Relaxed structures: FeAlGe

In FeAlGe, one Al atom in 8 was replaced by Ga or Hg. All runs used one cell of 24 atoms, in which the atoms and the lattice relaxed.

FeAlGe (P4/nmm), relaxed in PBEsol:
{"group": "P4/nmm", "origin": 2, "cell": {"a": 3.915, "c": 5.468}, "sites": [["Al", "2c", 0.25, 0.25, 0.276], ["Fe", "2a", 0.25, 0.75, 0], ["Ge", "2c", 0.25, 0.25, 0.7408]]}

Ga substituting for Al in FeAlGe (P4/nmm), 1 in 8, relaxed in PBEsol:
{"group": "I4mm", "cell": {"a": 7.838, "c": 10.921}, "sites": [["Al", "2a", 0, 0, 0.6369], ["Al", "4b", 0, 0.5, 0.1376], ["Al", "8c", 0.2489, 0.2489, 0.8621], ["Fe", "8d", 0, 0.2489, 0.0009], ["Fe", "8d", 0, 0.25, 0.4988], ["Ga", "2a", 0, 0, 0.1418], ["Ge", "2a", 0, 0, 0.3706], ["Ge", "2a", 0, 0, 0.8695], ["Ge", "4b", 0, 0.5, 0.3706], ["Ge", "8c", 0.2485, 0.2485, 0.6295]]}

Ga substituting for Al in FeAlGe (P4/nmm), 1 in 8, relaxed in HSE06:
{"group": "I4mm", "cell": {"a": 7.877, "c": 10.811}, "sites": [["Al", "2a", 0, 0, 0.6339], ["Al", "4b", 0, 0.5, 0.135], ["Al", "8c", 0.249, 0.249, 0.8651], ["Fe", "8d", 0, 0.249, 0.0006], ["Fe", "8d", 0, 0.2504, 0.499], ["Ga", "2a", 0, 0, 0.1401], ["Ge", "2a", 0, 0, 0.3727], ["Ge", "2a", 0, 0, 0.8699], ["Ge", "4b", 0, 0.5, 0.371], ["Ge", "8c", 0.2485, 0.2485, 0.6282]]}

Hg substituting for Al in FeAlGe (P4/nmm), 1 in 8, spin-polarized, relaxed in PBEsol:
{"group": "I4mm", "cell": {"a": 7.837, "c": 11.105}, "sites": [["Al", "2a", 0, 0, 0.3625], ["Al", "4b", 0, 0.5, 0.3624], ["Al", "8c", 0.2492, 0.2492, 0.64], ["Fe", "8d", 0, 0.2489, 0.0046], ["Fe", "8d", 0, 0.2543, 0.4991], ["Ge", "2a", 0, 0, 0.1341], ["Ge", "2a", 0, 0, 0.6124], ["Ge", "4b", 0, 0.5, 0.1321], ["Ge", "8c", 0.2477, 0.2477, 0.3723], ["Hg", "2a", 0, 0, 0.8378]]}
